Relaxed structures: C2/m Ga2O3(100) on P4/nmm LaCuOSe(100)

4 cells of Ga2O3(100) on 2 of LaCuOSe(100), with [02-1] along [010]; the film is strained by +4.8% and −4.4% in the plane and +0.4% along its normal. The learned potential PET-MAD placed the film on the substrate, for up to three pairs of terminations. DFT then relaxed up to 6 Å on each side of the interface, with the rest of the substrate held and the rest of the film rigid, and the same atoms of each slab alone.

The interface (18 Cu, 64 Ga, 18 La, 114 O and 18 Se atoms), relaxed in r2SCAN+rVV10:
232
Lattice="8.0851 0 0 0 8.7482 0 0 0 53.76" pbc="T T F"
Se 2.026 7.376 6.602
Se 6.069 7.376 6.602
O 0.002 3.959 6.665
O 4.044 3.959 6.665
La 2.023 2.94 6.844
La 6.065 2.94 6.844
Cu 0.007 8.452 7.194
Cu 4.05 8.452 7.194
La 0.001 5.516 8.532
La 4.043 5.516 8.532
O 2.022 4.322 8.631
O 6.065 4.322 8.631
Se 0.005 1.455 8.838
Se 4.048 1.455 8.838
Cu 2.028 8.581 8.789
Cu 6.071 8.581 8.789
O 0.001 4.395 10.68
O 4.043 4.395 10.68
La 2.022 3.161 10.76
La 6.065 3.161 10.76
Se 2.024 7.193 10.763
Se 6.067 7.193 10.763
Cu 0.005 8.653 10.782
Cu 4.048 8.653 10.782
Cu 2.021 0 12.744
Cu 6.064 0 12.744
Se 0 1.47 12.744
Se 4.043 1.47 12.744
O 2.021 4.374 12.744
O 6.064 4.374 12.744
La 0 5.61 12.744
La 4.043 5.61 12.744
Cu 0 0 14.765
Cu 4.043 0 14.765
La 2.021 3.139 14.765
La 6.064 3.139 14.765
O 0 4.374 14.765
O 4.043 4.374 14.765
Se 2.021 7.278 14.765
Se 6.064 7.278 14.765
Cu 2.021 0 16.787
Cu 6.064 0 16.787
Se 0 1.47 16.787
Se 4.043 1.47 16.787
O 2.021 4.374 16.787
O 6.064 4.374 16.787
La 0 5.61 16.787
La 4.043 5.61 16.787
Cu 4.06 0.003 18.835
Cu 8.077 0.016 18.849
La 6.072 3.148 18.794
La 2.012 3.156 18.813
O -0.001 4.403 18.819
O 4.043 4.385 18.821
Se 2.017 7.281 18.797
Se 6.072 7.264 18.761
Cu 2.016 0.118 20.658
Cu 6.093 8.734 20.697
Se 4.05 1.583 20.797
Se 8.083 1.605 20.848
O 1.975 4.335 20.898
O 6.106 4.355 20.868
La 0.003 5.612 20.907
La 4.041 5.593 20.884
Cu 4.063 8.453 22.241
Cu 0.018 8.442 22.267
Se 2.046 7.268 22.696
La 6.006 3.239 22.828
O 4.042 4.26 22.793
Se 6.073 7.322 22.756
La 2.059 3.214 22.909
O 0.006 4.383 23.154
O 2.013 4.499 25.099
Ga 0.04 4.618 25.145
O 4.269 2.232 25.169
O 7.996 2.41 25.176
O 6.172 4.327 25.207
O 2.24 0.181 25.253
O 0.195 6.581 25.251
Ga 2.078 6.901 25.265
O 3.995 6.954 25.319
O 6.02 0.379 25.383
Ga 4.133 0.174 25.541
Ga 6.162 2.29 25.721
Ga 3.142 3.45 26.145
Ga 5.112 5.657 26.065
Ga 7.161 7.811 26.098
Ga 1.07 1.302 26.163
O 0.073 0.171 27.198
O 2.127 2.365 27.216
O 0.026 4.53 27.215
O 4.149 4.553 27.187
O 6.154 6.711 27.168
O 2.052 6.77 27.242
O 4.066 0.229 27.423
O 6.062 2.399 27.522
Ga 1.035 5.647 28.254
Ga 7.177 3.524 28.423
Ga 3.042 7.802 28.375
Ga 5.082 1.243 28.541
Ga 0.02 0.284 29.136
Ga 2.025 2.514 29.144
Ga 4.038 4.692 29.129
Ga 6.085 6.832 29.117
O 0.152 2.251 29.226
O 2.144 4.462 29.173
O 4.182 6.621 29.21
O 6.223 0.026 29.265
O 1.991 0.285 29.321
O 4.001 2.516 29.349
O 6.049 4.707 29.323
O 8.074 6.841 29.287
O 0.136 0.161 31.124
O 2.157 2.348 31.124
O 4.178 4.535 31.124
O 6.2 6.722 31.124
O 4.013 0.346 31.241
O 6.034 2.534 31.241
O 8.056 4.721 31.241
O 1.992 6.908 31.241
Ga 2.118 0.106 31.301
Ga 4.139 2.293 31.301
Ga 6.16 4.48 31.301
Ga 0.097 6.667 31.301
Ga 7.161 1.348 32.107
Ga 1.097 3.535 32.107
Ga 3.119 5.722 32.107
Ga 5.14 7.909 32.107
O 2.007 0.241 33.228
O 6.18 0.225 33.177
O 0.117 2.412 33.177
O 4.029 2.428 33.228
O 2.138 4.599 33.177
O 6.05 4.615 33.228
O 4.159 6.786 33.177
O 8.071 6.802 33.228
Ga 3.045 1.307 34.298
Ga 5.067 3.494 34.298
Ga 7.088 5.681 34.298
Ga 1.024 7.868 34.298
Ga 6.069 0.36 35.104
Ga 0.005 2.547 35.104
Ga 2.026 4.734 35.104
Ga 4.048 6.921 35.104
O 4.174 0.121 35.162
O 6.195 2.308 35.162
O 0.132 4.495 35.162
O 2.153 6.682 35.162
O 8.053 0.309 35.281
O 1.989 2.497 35.281
O 4.011 4.684 35.281
O 6.032 6.871 35.281
O 6.196 0.166 37.087
O 0.132 2.353 37.087
O 2.153 4.54 37.087
O 4.174 6.727 37.087
O 1.988 0.351 37.204
O 4.009 2.538 37.204
O 6.03 4.725 37.204
O 8.052 6.912 37.204
Ga 0.093 0.111 37.264
Ga 2.114 2.298 37.264
Ga 4.135 4.485 37.264
Ga 6.157 6.672 37.264
Ga 5.136 1.352 38.07
Ga 7.157 3.539 38.07
Ga 1.093 5.726 38.07
Ga 3.115 7.913 38.07
O 4.155 0.23 39.14
O 6.176 2.417 39.14
O 0.113 4.604 39.14
O 2.134 6.791 39.14
O 8.067 0.245 39.191
O 2.003 2.432 39.191
O 4.024 4.619 39.191
O 6.046 6.807 39.191
Ga 1.02 1.311 40.261
Ga 3.041 3.498 40.261
Ga 5.063 5.685 40.261
Ga 7.084 7.872 40.261
O 2.149 0.125 41.126
Ga 4.044 0.364 41.067
O 4.17 2.312 41.126
Ga 6.065 2.551 41.067
O 6.191 4.5 41.126
Ga 0.001 4.738 41.067
O 0.128 6.687 41.126
Ga 2.022 6.925 41.067
O 6.028 0.314 41.244
O 8.049 2.501 41.244
O 1.985 4.688 41.244
O 4.006 6.875 41.244
O 4.168 0.161 43.042
O 6.189 2.348 43.042
O 0.125 4.535 43.042
O 2.147 6.722 43.042
O 8.029 0.408 43.139
O 1.965 2.596 43.139
O 3.986 4.783 43.139
O 6.008 6.97 43.139
Ga 6.146 0.164 43.258
Ga 0.082 2.351 43.258
Ga 2.103 4.538 43.258
Ga 4.125 6.725 43.258
Ga 3.085 1.384 43.942
Ga 5.107 3.571 43.942
Ga 7.128 5.758 43.942
Ga 1.064 7.945 43.942
O 2.099 0.264 44.985
O 4.121 2.451 44.985
O 6.142 4.639 44.985
O 0.078 6.826 44.985
O 6.07 0.282 45.21
O 0.006 2.469 45.21
O 2.028 4.656 45.21
O 4.049 6.843 45.21
Ga 7.09 1.369 46.303
Ga 1.026 3.556 46.303
Ga 3.047 5.743 46.303
Ga 5.069 7.93 46.303
Ga 2.055 0.276 46.876
Ga 4.076 2.463 46.876
Ga 6.098 4.65 46.876
Ga 0.034 6.837 46.876
O 0.154 0.119 47.131
O 2.176 2.307 47.131
O 4.197 4.494 47.131
O 6.218 6.681 47.131
O 3.948 0.436 47.163
O 5.969 2.623 47.163
O 7.99 4.81 47.163
O 1.927 6.997 47.163

The strained slab of C2/m Ga2O3(100) alone (64 Ga and 96 O atoms), relaxed in r2SCAN+rVV10:
160
Lattice="8.0851 0 0 0 8.7482 0 0 0 35.84" pbc="T T F"
O 2.216 0.068 6.957
O 6.009 0.384 6.985
O 4.238 2.256 6.957
O 8.031 2.571 6.984
O 6.259 4.443 6.957
O 1.966 4.758 6.985
O 0.196 6.63 6.957
O 3.988 6.946 6.984
Ga 4.11 0.227 7.232
Ga 6.132 2.414 7.232
Ga 0.068 4.601 7.232
Ga 2.089 6.788 7.232
Ga 1.094 1.322 7.809
Ga 3.115 3.51 7.809
Ga 5.136 5.697 7.809
Ga 7.158 7.884 7.809
O 0.093 0.221 8.901
O 2.114 2.409 8.901
O 4.135 4.596 8.901
O 6.157 6.783 8.901
O 4.069 0.235 9.12
O 6.091 2.422 9.12
O 0.027 4.609 9.12
O 2.048 6.796 9.12
Ga 5.104 1.304 10.164
Ga 7.126 3.491 10.164
Ga 1.061 5.678 10.164
Ga 3.082 7.866 10.164
Ga 0.018 0.329 10.852
Ga 2.04 2.517 10.852
Ga 4.061 4.704 10.852
Ga 6.082 6.89 10.852
O 6.22 0.086 10.962
O 0.156 2.274 10.962
O 2.177 4.461 10.963
O 4.197 6.648 10.962
O 2 0.345 11.058
O 4.022 2.532 11.058
O 6.043 4.718 11.058
O 8.063 6.906 11.058
O 0.139 0.189 12.858
O 2.16 2.376 12.858
O 4.181 4.563 12.858
O 6.203 6.75 12.858
Ga 2.121 0.134 13.035
O 4.016 0.374 12.976
Ga 4.142 2.321 13.035
O 6.037 2.562 12.976
Ga 6.164 4.508 13.035
O 8.059 4.748 12.976
Ga 0.1 6.695 13.035
O 1.995 6.936 12.976
Ga 7.164 1.376 13.842
Ga 1.101 3.563 13.842
Ga 3.122 5.75 13.842
Ga 5.143 7.937 13.842
O 6.184 0.253 14.911
O 0.12 2.44 14.911
O 2.141 4.627 14.911
O 4.162 6.814 14.911
O 2.01 0.269 14.962
O 4.032 2.456 14.962
O 6.053 4.643 14.962
O 8.074 6.83 14.962
Ga 3.048 1.335 16.032
Ga 5.07 3.522 16.032
Ga 7.091 5.709 16.032
Ga 1.027 7.896 16.032
Ga 6.072 0.388 16.839
Ga 0.008 2.575 16.839
Ga 2.03 4.762 16.839
Ga 4.051 6.949 16.839
O 4.177 0.149 16.897
O 6.199 2.336 16.897
O 0.135 4.523 16.897
O 2.156 6.71 16.897
O 8.056 0.337 17.015
O 1.992 2.525 17.015
O 4.014 4.712 17.015
O 6.035 6.899 17.015
O 6.199 0.194 18.821
O 0.135 2.381 18.821
O 2.156 4.568 18.821
O 4.177 6.755 18.821
O 1.991 0.379 18.939
O 4.012 2.566 18.939
O 6.033 4.753 18.939
O 8.055 6.94 18.939
Ga 0.096 0.139 18.999
Ga 2.117 2.326 18.999
Ga 4.138 4.513 18.999
Ga 6.16 6.7 18.999
Ga 5.139 1.38 19.805
Ga 7.16 3.567 19.805
Ga 1.096 5.754 19.805
Ga 3.118 7.941 19.805
O 4.158 0.258 20.875
O 8.07 0.273 20.926
O 6.179 2.445 20.875
O 2.006 2.46 20.926
O 0.116 4.632 20.875
O 4.028 4.647 20.926
O 2.137 6.819 20.875
O 6.049 6.835 20.926
Ga 1.023 1.339 21.995
Ga 3.044 3.526 21.995
Ga 5.066 5.713 21.995
Ga 7.087 7.901 21.995
Ga 4.047 0.392 22.802
Ga 6.068 2.579 22.802
Ga 0.004 4.766 22.802
Ga 2.026 6.953 22.802
O 2.152 0.153 22.86
O 4.173 2.341 22.86
O 6.195 4.527 22.86
O 0.131 6.715 22.86
O 6.031 0.342 22.979
O 8.052 2.529 22.979
O 1.988 4.716 22.979
O 4.01 6.903 22.979
O 4.171 0.189 24.777
O 6.192 2.376 24.777
O 0.128 4.563 24.777
O 2.15 6.75 24.777
O 8.032 0.436 24.874
O 1.968 2.624 24.874
O 3.989 4.811 24.874
O 6.011 6.998 24.874
Ga 6.149 0.192 24.993
Ga 0.085 2.379 24.993
Ga 2.107 4.566 24.993
Ga 4.128 6.753 24.993
Ga 3.088 1.412 25.677
Ga 5.11 3.599 25.677
Ga 7.131 5.786 25.677
Ga 1.067 7.973 25.677
O 2.103 0.292 26.72
O 4.124 2.479 26.72
O 6.145 4.667 26.72
O 0.081 6.854 26.72
O 6.073 0.31 26.945
O 0.009 2.497 26.945
O 2.031 4.684 26.945
O 4.052 6.871 26.945
Ga 7.093 1.397 28.038
Ga 1.029 3.584 28.038
Ga 3.05 5.771 28.038
Ga 5.072 7.958 28.038
Ga 2.058 0.304 28.611
Ga 4.08 2.491 28.611
Ga 6.101 4.678 28.611
Ga 0.037 6.865 28.611
O 0.158 0.147 28.865
O 3.951 0.464 28.898
O 2.179 2.334 28.865
O 5.972 2.651 28.898
O 4.2 4.521 28.865
O 7.994 4.838 28.898
O 6.221 6.709 28.865
O 1.93 7.025 28.898
